Relaxed structures from a DFT study of an O vacancy in amorphous In-Ga-Zn oxide (In:Ga:Zn = 10:1:1)

They can include metastable forms and reference structures, such as a clean host or a free molecule. Learned potentials proposed many of the starting structures, and made any amorphous part.

A periodic cell (Ga6In60O104Zn6, charge +2), relaxed in r2SCAN:
176
Lattice="13.3122 0 0 0 13.3122 0 0 0 13.3122" pbc="T T T"
In 12.005 8.804 0.305
O 2.845 0.695 0.399
In 2.208 2.776 0.382
Zn 7.098 5.909 0.666
In 7.412 12.606 0.667
In 9.962 3.66 0.803
O 9.938 8.19 0.804
Zn 4.746 10.876 0.845
O 1.14 11.662 0.839
O 6.391 3.999 0.939
O 9.047 5.575 0.889
O 6.064 0.949 1.044
O 3.607 4.165 1.039
O 5.736 9.208 0.986
O 11.038 1.717 1.119
In 7.953 8.87 1.081
In 2.571 6.09 1.222
O 3.263 8.062 1.212
Zn 12.946 1.97 1.349
In 12.39 12.219 1.267
Ga 7.284 2.387 1.401
In 1.794 9.637 1.522
O 7.994 10.817 1.545
O 11.74 4.718 1.584
O 12.105 10.293 1.872
O 12.35 7.488 1.959
In 10.535 6.567 2.086
O 3.385 10.948 2.188
O 1.166 2.909 2.296
In 2.277 12.809 2.254
O 0.313 0.333 2.417
O 7.087 7.279 2.351
O 8.253 0.102 2.451
O 8.86 2.94 2.481
In 5.008 7.914 2.497
In 5.263 4.257 2.765
In 10 1.152 2.939
O 1.403 6.005 2.98
O 4.166 6.092 3.001
O 3.412 0.918 3.143
O 5.804 11.956 3.135
O 11.158 12.681 3.088
O 6.408 2.432 3.225
In 13.102 4.29 3.193
In 5.462 0.658 3.425
In 7.953 11.578 3.476
O 1.259 9.205 3.58
In 13.259 7.638 3.767
In 11.341 10.57 3.783
O 11.922 2.403 3.923
Ga 7.669 6.498 3.944
O 9.547 6.606 3.945
O 6.902 4.889 4.041
O 9.328 10.041 3.95
In 2.331 2.408 4.108
O 3.848 3.803 4.228
Ga 2.779 5.359 4.187
In 4.308 10.915 4.157
In 12.729 0.339 4.305
O 4.717 8.898 4.276
In 7.98 3.12 4.54
O 12.392 5.864 4.487
O 2.427 11.902 4.571
O 1.24 4.115 4.782
O 9.39 1.376 4.945
O 11.642 8.811 4.975
O 12.851 11.589 4.972
O 7.403 7.617 5.384
In 1.223 10.319 5.363
O 7.688 12.02 5.435
O 4.877 0.996 5.467
In 9.242 8.687 5.466
In 10.624 5.646 5.555
O 9.485 3.971 5.81
O 2.775 6.249 5.794
O 1.922 1.525 5.957
In 11.139 2.462 5.966
In 4.149 7.91 5.998
O 4.742 11.562 6.149
In 3.217 13.21 6.081
In 0.532 5.408 6.245
O 12.262 0.683 6.273
In 8.949 0.023 6.509
O 7.245 2.667 6.496
O 2.694 9.307 6.58
O 11.961 4.348 6.723
O 0.378 7.434 6.658
In 5.278 2.429 6.843
O 10.156 7.262 6.796
In 6.706 10.928 6.931
O 10.324 11.764 6.971
In 11.965 8.479 7.105
In 12.39 11.984 7.099
O 0.165 10.107 7.221
O 8.3 9.423 7.31
In 6.908 7.486 7.437
O 5.49 9.219 7.386
Zn 1.908 2.697 7.517
O 4.952 6.648 7.461
Zn 3.353 5.384 7.604
O 9.923 1.641 7.666
In 8.664 3.428 7.834
O 3.876 3.554 7.81
O 2.397 12.278 7.777
O 1.176 4.435 7.938
In 3.814 10.689 7.874
O 7.67 12.539 8.028
O 7.972 5.602 8.066
In 1.504 8.42 8.21
In 9.565 10.669 8.587
O 5.304 1.38 8.691
In 9.801 6.397 8.791
O 11.253 9.488 8.782
In 12.463 4.487 8.861
O 11.875 6.636 8.892
O 2.654 6.674 8.916
O 12.717 12.755 9.036
O 10.266 4.313 9.14
O 5.324 11.621 9.1
Ga 6.289 13.222 9.079
In 11.17 1.003 9.262
O 2.225 1.843 9.254
O 12.627 2.453 9.382
O 3.078 9.477 9.41
In 1.556 13.121 9.467
O 6.541 7.287 9.584
In 4.433 7.759 9.552
O 7.823 3.186 9.797
In 4.113 2.713 9.916
In 6.913 5.168 9.953
O 10.259 12.382 10.004
O 0.622 8.09 10.175
O 8.233 10.562 10.235
O 9.516 7.725 10.388
In 11.786 8.175 10.436
O 4.977 4.707 10.47
O 7.174 0.114 10.693
O 0.225 4.727 10.707
O 10 1.829 10.843
Ga 9.619 3.71 10.818
In 1.684 6.214 10.822
In 7.58 8.687 10.791
O 1.023 11.252 10.843
In 0.849 2.601 10.861
In 12.206 11.645 10.931
Ga 8.599 12.252 10.886
O 5.525 9.192 11.087
In 4.745 11.138 11.069
O 3.611 12.939 11.136
O 0.793 0.554 11.282
Zn 7.404 1.985 11.331
O 8.485 5.178 11.332
O 3.22 7.554 11.399
In 1.808 9.358 11.426
O 5.466 2.319 11.72
O 2.865 3.223 11.676
O 11.661 9.813 11.743
O 10.796 4.133 12.243
O 11.691 6.927 12.278
In 9.567 6.683 12.365
In 1.913 12.491 12.382
O 3.358 10.372 12.549
In 4.844 4.275 12.576
O 7.68 7.745 12.643
O 8.965 12.569 12.64
In 4.737 0.641 12.7
In 10.272 0.882 12.657
O 11.865 12.812 12.689
In 12.684 4.992 12.765
In 4.66 8.18 12.768
O 1.345 5.747 12.923
O 5.672 11.993 12.875
O 0.214 2.91 13.001
O 8.435 2.206 13.135
O 0.777 8.91 13.217
O 5.287 6.247 13.275

A periodic cell (Ga6In60O104Zn6, charge +2), relaxed in HSE06:
176
Lattice="13.3122 0 0 0 13.3122 0 0 0 13.3122" pbc="T T T"
In 11.999 8.806 0.292
O 2.837 0.739 0.416
In 2.198 2.809 0.364
Zn 7.099 5.896 0.677
In 7.425 12.593 0.681
In 9.954 3.656 0.801
O 9.93 8.193 0.81
O 1.159 11.685 0.825
O 9.049 5.573 0.861
Zn 4.759 10.845 0.857
O 6.366 3.99 0.969
O 3.578 4.21 0.993
O 5.727 9.17 0.994
O 6.087 0.933 1.059
O 11.025 1.715 1.116
In 7.946 8.861 1.074
In 2.533 6.098 1.199
O 3.26 8.041 1.221
Zn 12.937 1.979 1.337
In 12.401 12.218 1.266
Ga 7.278 2.382 1.406
In 1.826 9.649 1.512
O 11.728 4.711 1.592
O 7.937 10.792 1.574
O 12.076 10.304 1.847
O 12.33 7.481 1.929
In 10.524 6.56 2.06
O 3.387 10.971 2.193
In 2.281 12.828 2.239
O 1.154 2.912 2.29
O 8.287 0.064 2.448
O 0.314 0.326 2.418
O 7.09 7.274 2.357
O 8.852 2.926 2.477
In 5.005 7.899 2.504
In 5.279 4.261 2.791
In 9.993 1.15 2.941
O 1.403 6.01 2.961
O 4.182 6.084 3.001
O 11.16 12.684 3.07
O 3.4 0.891 3.194
O 6.41 2.417 3.248
In 13.094 4.291 3.19
O 5.804 11.979 3.201
In 5.447 0.666 3.485
In 7.957 11.573 3.488
O 1.243 9.211 3.558
In 13.251 7.639 3.713
In 11.35 10.561 3.764
O 11.912 2.394 3.925
Ga 7.689 6.49 3.94
O 9.562 6.569 3.921
O 6.923 4.882 4.038
O 9.35 10.051 3.992
In 2.311 2.411 4.103
O 3.82 3.799 4.177
Ga 2.775 5.365 4.164
In 4.303 10.918 4.172
In 12.701 0.329 4.284
O 4.689 8.899 4.267
O 12.413 5.877 4.487
In 7.984 3.117 4.553
O 2.43 11.876 4.599
O 1.233 4.126 4.762
O 11.698 8.811 4.942
O 9.378 1.367 4.952
O 12.837 11.589 4.954
In 1.207 10.311 5.347
O 7.435 7.597 5.39
O 7.721 12.001 5.442
O 4.872 0.998 5.517
In 10.638 5.639 5.537
In 9.233 8.693 5.489
O 9.498 3.967 5.806
O 2.77 6.249 5.772
O 1.935 1.532 5.948
In 11.136 2.455 5.96
In 4.117 7.925 5.991
In 3.201 13.207 6.081
O 12.257 0.676 6.247
In 0.535 5.41 6.232
O 4.739 11.564 6.161
In 8.952 0.013 6.524
O 7.241 2.718 6.513
O 2.681 9.314 6.587
O 11.965 4.342 6.704
O 0.382 7.414 6.732
O 10.193 7.264 6.768
In 5.3 2.405 6.899
In 6.712 10.931 6.913
O 10.321 11.778 7.015
In 11.986 8.495 7.064
In 12.38 11.993 7.082
O 0.154 10.129 7.192
O 8.308 9.424 7.31
O 4.936 6.675 7.428
In 6.883 7.486 7.429
O 5.506 9.238 7.362
Zn 1.929 2.703 7.518
Zn 3.361 5.386 7.597
O 9.928 1.634 7.667
In 8.679 3.431 7.839
O 3.895 3.554 7.823
O 2.426 12.297 7.802
O 1.171 4.436 7.914
In 3.822 10.694 7.882
O 7.622 12.548 8.004
O 7.979 5.625 8.074
In 1.519 8.409 8.222
In 9.584 10.638 8.596
O 5.321 1.388 8.743
In 12.466 4.485 8.843
In 9.811 6.402 8.776
O 11.254 9.447 8.751
O 11.866 6.605 8.925
O 2.667 6.667 8.931
O 12.711 12.752 9.023
O 10.266 4.31 9.125
Ga 6.276 13.202 9.103
O 5.287 11.627 9.155
In 11.174 1.008 9.267
O 2.231 1.839 9.255
O 12.625 2.459 9.376
O 3.078 9.464 9.395
In 1.52 13.136 9.444
O 6.513 7.287 9.571
In 4.419 7.763 9.574
O 7.851 3.196 9.808
In 4.112 2.716 9.934
In 6.938 5.178 9.956
O 10.278 12.374 10.019
O 0.629 8.103 10.18
O 8.253 10.559 10.228
O 9.501 7.732 10.357
In 11.787 8.165 10.419
O 5.026 4.67 10.481
O 7.201 0.107 10.688
O 0.229 4.731 10.69
In 0.852 2.619 10.842
Ga 9.632 3.709 10.81
In 1.666 6.229 10.818
In 7.569 8.689 10.763
O 10.028 1.825 10.852
O 1.024 11.27 10.873
In 12.206 11.648 10.945
Ga 8.617 12.246 10.89
O 5.526 9.185 11.087
In 4.74 11.127 11.113
O 3.615 12.917 11.225
O 0.78 0.577 11.254
Zn 7.384 1.985 11.328
O 8.513 5.196 11.311
O 3.21 7.545 11.403
In 1.798 9.368 11.442
O 2.851 3.235 11.655
O 11.681 9.801 11.721
O 5.447 2.305 11.757
O 10.799 4.112 12.248
In 9.554 6.71 12.345
O 11.667 6.929 12.265
In 1.878 12.557 12.381
In 4.851 4.281 12.576
O 7.709 7.791 12.617
O 3.394 10.281 12.565
O 8.964 12.571 12.647
In 4.74 0.634 12.746
In 10.268 0.881 12.661
In 12.665 4.99 12.738
O 11.865 12.811 12.697
In 4.647 8.175 12.765
O 1.3 5.777 12.91
O 5.679 11.987 12.905
O 0.22 2.922 12.989
O 8.431 2.216 13.138
O 5.331 6.249 13.222
O 0.773 8.942 13.233

A periodic cell (Ga6In60O104Zn6, charge +2), relaxed in r2SCAN:
176
Lattice="13.3122 0 0 0 13.3122 0 0 0 13.3122" pbc="T T T"
In 12.003 8.801 0.299
O 2.862 0.683 0.411
In 2.215 2.763 0.394
Zn 7.101 5.895 0.668
In 7.413 12.583 0.706
In 9.976 3.653 0.801
O 9.935 8.181 0.789
Zn 4.724 10.861 0.826
O 1.148 11.66 0.84
O 6.392 3.993 0.948
O 9.049 5.563 0.882
O 5.733 9.203 0.972
O 6.076 0.942 1.069
O 11.04 1.709 1.122
O 3.614 4.154 1.053
In 7.95 8.863 1.062
In 2.583 6.084 1.216
O 3.271 8.062 1.205
Zn 12.946 1.973 1.346
In 12.403 12.219 1.265
Ga 7.289 2.389 1.411
In 1.795 9.636 1.521
O 11.748 4.715 1.58
O 7.989 10.795 1.583
O 12.35 7.484 1.947
O 12.112 10.29 1.863
In 10.537 6.559 2.078
O 3.389 10.943 2.195
O 1.164 2.901 2.297
O 7.089 7.276 2.339
In 2.287 12.807 2.253
O 0.324 0.333 2.416
O 8.253 0.078 2.49
O 8.867 2.93 2.484
In 5.012 7.916 2.5
In 5.269 4.263 2.782
In 10.001 1.143 2.948
O 1.399 5.99 2.961
O 4.162 6.096 3.008
O 11.169 12.678 3.082
O 3.414 0.904 3.175
O 6.41 2.437 3.239
In 13.098 4.286 3.195
O 5.808 11.958 3.154
In 5.471 0.66 3.432
In 7.943 11.558 3.519
O 1.271 9.197 3.576
In 13.264 7.632 3.752
In 11.357 10.568 3.777
O 11.912 2.396 3.923
Ga 7.687 6.508 3.936
O 9.562 6.579 3.933
O 6.925 4.895 4.027
O 9.352 10.047 3.973
In 2.323 2.407 4.11
O 3.844 3.802 4.235
Ga 2.766 5.352 4.181
In 4.319 10.908 4.164
In 12.731 0.341 4.298
O 4.732 8.897 4.283
In 7.99 3.125 4.545
O 12.407 5.868 4.496
O 2.448 11.889 4.593
O 1.226 4.1 4.779
O 9.387 1.357 4.957
O 11.682 8.814 4.966
O 12.862 11.594 4.965
O 7.431 7.649 5.36
In 1.219 10.313 5.358
O 4.916 0.958 5.491
In 9.229 8.729 5.507
O 7.676 11.939 5.493
In 10.634 5.652 5.557
O 9.496 3.968 5.815
O 2.684 6.252 5.779
O 1.946 1.539 5.971
In 11.14 2.457 5.971
In 4.125 7.872 5.974
In 3.227 13.217 6.079
O 4.762 11.497 6.177
O 12.274 0.684 6.271
In 0.551 5.412 6.253
O 7.252 2.661 6.495
In 8.938 13.304 6.509
O 2.69 9.294 6.571
O 11.97 4.345 6.726
O 0.362 7.43 6.71
In 5.284 2.433 6.841
O 10.156 7.278 6.795
O 5.097 6.408 7.049
In 6.666 10.886 7.034
O 10.329 11.737 6.969
In 11.966 8.502 7.095
In 12.393 11.993 7.095
O 0.17 10.124 7.223
In 6.89 7.389 7.393
O 8.245 9.409 7.356
Zn 1.925 2.723 7.527
Zn 3.455 5.392 7.559
O 5.373 9.089 7.57
O 9.925 1.62 7.668
In 8.671 3.408 7.839
O 3.877 3.542 7.814
O 2.383 12.307 7.771
In 3.76 10.704 7.877
O 1.187 4.458 7.963
O 7.987 5.575 8.077
O 7.694 12.527 8.062
In 1.512 8.418 8.206
In 9.563 10.669 8.602
O 5.314 1.373 8.69
In 9.806 6.38 8.787
O 11.246 9.475 8.786
In 12.475 4.482 8.865
O 11.869 6.613 8.911
O 2.814 6.743 8.853
O 12.704 12.761 9.04
O 10.273 4.292 9.141
O 5.343 11.606 9.072
Ga 6.303 13.225 9.085
In 11.163 1.005 9.276
O 2.224 1.847 9.261
O 12.625 2.452 9.409
O 3.013 9.565 9.447
In 1.531 13.135 9.467
O 6.496 7.248 9.552
In 4.465 7.942 9.553
O 7.823 3.167 9.798
In 4.121 2.687 9.927
In 6.901 5.141 9.957
O 10.251 12.371 10.021
O 0.649 8.051 10.162
O 8.229 10.544 10.248
O 9.511 7.707 10.382
In 11.802 8.153 10.43
O 4.974 4.664 10.479
O 7.166 0.095 10.712
O 0.273 4.738 10.697
Ga 9.626 3.705 10.821
In 1.756 6.208 10.787
In 7.585 8.649 10.756
O 1.005 11.261 10.848
O 9.99 1.82 10.857
In 0.862 2.604 10.872
In 12.196 11.639 10.935
Ga 8.591 12.232 10.907
O 5.539 9.21 11.089
In 4.758 11.162 11.067
O 3.638 12.96 11.13
O 0.811 0.558 11.301
Zn 7.419 1.972 11.338
O 8.48 5.165 11.331
O 3.231 7.597 11.383
In 1.794 9.366 11.425
O 5.486 2.303 11.735
O 2.883 3.198 11.695
O 11.671 9.793 11.73
O 10.809 4.141 12.238
O 11.696 6.921 12.275
In 9.568 6.67 12.36
In 1.938 12.479 12.378
O 3.346 10.417 12.538
In 4.847 4.249 12.585
O 7.67 7.735 12.625
In 4.755 0.636 12.718
In 10.262 0.866 12.668
In 12.71 5.005 12.749
O 8.954 12.552 12.662
O 11.857 12.804 12.69
In 4.677 8.155 12.766
O 1.379 5.758 12.898
O 5.682 11.987 12.887
O 0.223 2.923 13.003
O 8.441 2.2 13.146
O 0.777 8.912 13.216
O 5.286 6.227 13.273

A periodic cell (Ga6In60O104Zn6, charge +2), relaxed in HSE06:
176
Lattice="13.3122 0 0 0 13.3122 0 0 0 13.3122" pbc="T T T"
In 12.005 8.809 0.266
O 2.891 0.708 0.428
In 2.213 2.768 0.375
Zn 7.119 5.837 0.704
In 9.971 3.647 0.803
O 9.059 5.561 0.847
O 9.924 8.18 0.78
Zn 4.729 10.818 0.788
O 1.171 11.69 0.829
In 7.435 12.542 0.764
O 6.365 3.963 0.999
O 3.583 4.187 0.999
In 7.941 8.841 1.05
O 5.726 9.158 0.952
O 6.114 0.904 1.111
O 11.029 1.707 1.129
In 2.559 6.084 1.175
O 3.299 8.033 1.155
Zn 12.938 1.982 1.32
In 12.426 12.23 1.262
Ga 7.287 2.373 1.435
In 1.862 9.66 1.472
O 11.735 4.704 1.584
O 7.943 10.741 1.664
O 12.073 10.309 1.814
O 12.342 7.475 1.877
In 10.539 6.555 2.042
O 3.425 10.979 2.179
In 2.3 12.824 2.234
O 1.152 2.903 2.283
O 7.083 7.274 2.349
O 0.334 0.336 2.417
O 8.298 0.011 2.529
O 8.86 2.907 2.493
In 5.001 7.906 2.499
In 5.283 4.266 2.82
O 1.401 5.979 2.912
In 9.996 1.135 2.965
O 4.164 6.087 2.987
O 11.184 12.683 3.069
O 3.402 0.868 3.244
In 13.072 4.277 3.192
O 6.409 2.419 3.282
O 5.833 11.975 3.274
In 5.458 0.66 3.504
O 1.365 9.181 3.492
In 0.027 7.616 3.622
In 7.965 11.526 3.575
In 11.41 10.557 3.752
O 11.888 2.395 3.93
Ga 7.71 6.512 3.938
O 9.57 6.506 3.879
O 6.941 4.899 4.023
In 2.293 2.411 4.092
Ga 2.748 5.352 4.147
O 9.439 10.019 4.074
O 3.807 3.799 4.187
In 4.312 10.894 4.176
In 12.714 0.355 4.283
O 4.711 8.884 4.275
O 12.428 5.899 4.475
In 7.99 3.135 4.565
O 2.451 11.829 4.621
O 1.205 4.109 4.747
O 12.087 8.895 4.876
O 9.363 1.341 4.979
O 12.868 11.638 4.951
In 1.149 10.256 5.295
O 7.427 7.618 5.397
In 10.639 5.679 5.521
O 4.908 0.933 5.561
O 7.759 11.798 5.56
O 2.616 6.272 5.726
In 9.059 8.852 5.66
O 9.504 3.984 5.813
O 1.932 1.537 5.942
In 11.124 2.469 5.973
In 4.055 7.874 5.958
In 3.186 13.206 6.056
In 0.531 5.426 6.225
O 4.762 11.455 6.203
O 12.257 0.699 6.252
O 7.23 2.738 6.514
In 8.955 13.272 6.527
O 2.636 9.288 6.563
O 11.954 4.367 6.704
O 10.198 7.368 6.709
In 5.291 2.412 6.892
O 5.044 6.355 6.915
O 0.324 7.38 6.875
In 12 8.577 6.99
O 10.342 11.732 7.029
In 6.621 10.915 7.124
In 12.403 12.029 7.08
O 0.168 10.177 7.206
In 6.785 7.306 7.397
Zn 1.93 2.718 7.513
O 8.168 9.437 7.477
Zn 3.418 5.385 7.551
O 5.297 9.027 7.615
O 9.925 1.615 7.672
In 8.677 3.409 7.848
O 3.872 3.533 7.815
O 2.407 12.35 7.798
O 1.173 4.453 7.914
In 3.707 10.705 7.866
O 7.651 12.59 8.048
O 7.989 5.604 8.084
In 1.506 8.411 8.231
O 5.322 1.398 8.746
In 9.81 6.4 8.745
O 11.234 9.41 8.73
In 9.604 10.657 8.659
In 12.478 4.483 8.847
O 2.828 6.75 8.866
O 11.833 6.555 8.971
O 12.687 12.78 9.041
O 10.257 4.286 9.119
O 5.34 11.602 9.071
Ga 6.29 13.238 9.118
In 11.152 1.02 9.287
O 2.21 1.849 9.256
O 12.609 2.466 9.425
O 2.971 9.581 9.439
In 1.491 13.157 9.457
O 6.444 7.224 9.553
In 4.44 7.988 9.552
O 7.841 3.18 9.812
In 4.104 2.684 9.942
In 6.921 5.142 9.987
O 10.258 12.364 10.054
O 0.649 8.061 10.18
O 9.478 7.716 10.336
O 8.235 10.557 10.258
In 11.8 8.14 10.399
O 5.012 4.612 10.485
O 7.178 0.094 10.727
O 0.296 4.742 10.673
In 7.57 8.656 10.699
Ga 9.645 3.711 10.812
In 1.743 6.239 10.789
O 9.994 1.813 10.872
In 0.864 2.616 10.862
O 1.002 11.288 10.856
Ga 8.596 12.234 10.937
In 12.208 11.658 10.965
O 5.531 9.222 11.079
In 4.782 11.177 11.083
O 3.702 12.975 11.176
O 0.85 0.573 11.308
Zn 7.415 1.98 11.348
O 8.507 5.176 11.326
O 3.234 7.62 11.387
In 1.792 9.391 11.424
O 2.878 3.195 11.68
O 11.684 9.787 11.69
O 5.487 2.291 11.787
O 10.823 4.102 12.243
O 11.664 6.925 12.249
In 9.545 6.711 12.333
In 1.979 12.495 12.367
O 3.329 10.467 12.523
In 4.854 4.224 12.582
O 7.686 7.802 12.578
In 10.25 0.871 12.684
In 12.693 5.008 12.709
In 4.735 8.088 12.737
O 8.948 12.556 12.694
O 11.851 12.817 12.701
In 4.796 0.621 12.767
O 1.335 5.802 12.875
O 5.724 11.971 12.908
O 0.236 2.939 12.989
O 8.441 2.21 13.166
O 5.377 6.184 13.194
O 0.783 8.958 13.21

A periodic cell (Ga6In60O104Zn6, charge +2), relaxed in r2SCAN:
176
Lattice="13.3122 0 0 0 13.3122 0 0 0 13.3122" pbc="T T T"
O 5.257 6.323 0.105
In 12.026 8.79 0.315
In 2.221 2.803 0.43
O 2.898 0.718 0.539
In 7.492 12.58 0.56
Zn 7.119 5.967 0.684
In 10.007 3.652 0.806
O 9.961 8.161 0.802
O 6.125 0.979 0.942
O 6.418 4.036 0.943
O 9.067 5.554 0.885
Zn 4.813 10.915 0.904
O 1.15 11.651 0.888
O 5.788 9.237 1.017
O 11.034 1.705 1.116
O 3.632 4.183 1.091
In 7.989 8.868 1.092
Zn 12.968 1.927 1.322
Ga 7.336 2.442 1.341
In 2.592 6.118 1.257
O 3.274 8.09 1.267
In 12.359 12.184 1.266
In 1.826 9.664 1.547
O 8.164 10.832 1.451
O 11.769 4.687 1.604
O 12.36 7.444 1.94
O 12.09 10.265 1.887
In 10.547 6.533 2.095
O 3.405 11.008 2.181
O 0.232 0.309 2.326
O 1.216 2.849 2.335
O 8.183 0.116 2.412
O 7.129 7.286 2.372
In 2.224 12.832 2.401
O 8.847 2.931 2.464
In 5.045 7.918 2.505
In 5.269 4.274 2.759
In 9.993 1.142 2.942
In 5.635 0.524 2.986
O 1.414 5.945 3.003
O 5.89 11.807 3.025
O 4.185 6.117 3.052
O 11.098 12.646 3.104
O 6.36 2.389 3.223
In 13.115 4.182 3.24
In 8.039 11.542 3.406
O 3.627 0.651 3.496
O 1.243 9.118 3.568
In 13.266 7.548 3.746
In 11.339 10.533 3.803
O 11.845 2.402 3.933
O 9.324 9.969 3.921
O 6.912 4.862 4.019
Ga 7.685 6.471 3.955
O 9.562 6.563 3.955
In 2.397 2.346 4.191
O 3.86 3.786 4.184
Ga 2.795 5.333 4.208
In 4.321 10.969 4.159
In 12.725 0.324 4.338
O 4.749 8.954 4.259
In 7.933 3.077 4.535
O 12.393 5.795 4.494
O 2.361 11.68 4.521
O 1.284 4.068 4.841
O 9.309 1.383 4.925
O 11.626 8.753 4.995
O 12.807 11.526 5.005
O 1.246 0.887 5.051
O 7.719 12.08 5.345
O 7.417 7.588 5.388
In 1.142 10.19 5.357
In 9.274 8.64 5.465
In 10.616 5.597 5.566
O 9.414 3.954 5.841
O 2.841 6.246 5.806
In 11.073 2.453 5.969
In 4.144 7.971 5.959
In 2.844 13.172 5.956
O 4.696 11.88 6.09
O 11.913 0.556 6.288
O 3.353 1.858 6.283
In 0.536 5.377 6.257
O 7.101 2.643 6.462
In 9.056 13.287 6.491
O 2.703 9.349 6.589
O 11.952 4.313 6.729
O 0.425 7.41 6.654
O 10.151 7.211 6.815
In 6.731 11.008 6.815
O 10.289 11.618 6.947
In 5.178 2.489 6.969
In 11.975 8.39 7.133
In 12.353 11.914 7.119
O 5.492 9.392 7.223
O 8.286 9.4 7.284
O 0.149 10.041 7.252
In 6.918 7.573 7.442
O 4.934 6.837 7.521
Zn 2.223 2.836 7.647
Zn 3.386 5.512 7.637
O 9.83 1.651 7.688
In 8.573 3.415 7.828
In 3.832 10.793 7.819
O 2.288 12.279 7.771
O 1.2 4.42 7.945
O 7.646 12.558 7.969
O 4.074 3.809 8.114
O 7.943 5.604 8.074
In 1.525 8.477 8.231
In 9.554 10.583 8.593
O 5.346 1.428 8.769
In 9.791 6.367 8.813
O 11.264 9.452 8.787
In 12.471 4.467 8.867
O 11.883 6.622 8.89
O 2.637 6.735 8.954
O 12.735 12.747 9.032
O 10.269 4.294 9.12
O 5.274 11.683 9.131
Ga 6.299 13.233 9.07
In 11.185 1.008 9.205
O 2.298 1.866 9.323
O 12.647 2.445 9.402
O 3.131 9.556 9.404
In 1.571 13.142 9.511
O 6.563 7.342 9.576
In 4.433 7.809 9.6
O 7.795 3.211 9.801
O 10.279 12.369 9.937
In 4.183 2.784 10.037
In 6.926 5.213 9.971
O 0.63 8.131 10.194
O 8.236 10.566 10.237
O 9.528 7.733 10.392
In 11.796 8.167 10.444
O 5.03 4.809 10.627
O 7.205 0.12 10.675
O 0.246 4.741 10.715
O 10.006 1.823 10.798
Ga 9.647 3.706 10.805
In 7.595 8.694 10.827
Ga 8.638 12.274 10.828
In 0.882 2.635 10.878
In 1.681 6.254 10.85
O 1.032 11.291 10.9
In 12.201 11.633 10.917
O 5.548 9.202 11.114
In 4.704 11.125 11.072
O 3.549 12.921 11.202
O 0.808 0.601 11.315
Zn 7.416 1.99 11.312
O 8.544 5.195 11.3
O 3.221 7.585 11.424
In 1.805 9.392 11.461
O 2.891 3.236 11.746
O 5.489 2.334 11.765
O 11.67 9.807 11.752
O 10.835 4.098 12.235
O 11.718 6.913 12.275
In 9.595 6.68 12.372
In 1.858 12.551 12.472
In 10.342 0.915 12.613
O 3.409 10.305 12.585
O 9.047 12.594 12.573
In 4.709 0.642 12.673
In 4.871 4.338 12.66
O 7.694 7.714 12.663
O 11.903 12.81 12.673
In 12.708 4.991 12.792
In 4.635 8.246 12.809
O 5.688 12.011 12.869
O 0.234 2.926 13.023
O 1.372 5.752 12.95
O 8.463 2.228 13.097
O 0.794 8.91 13.247
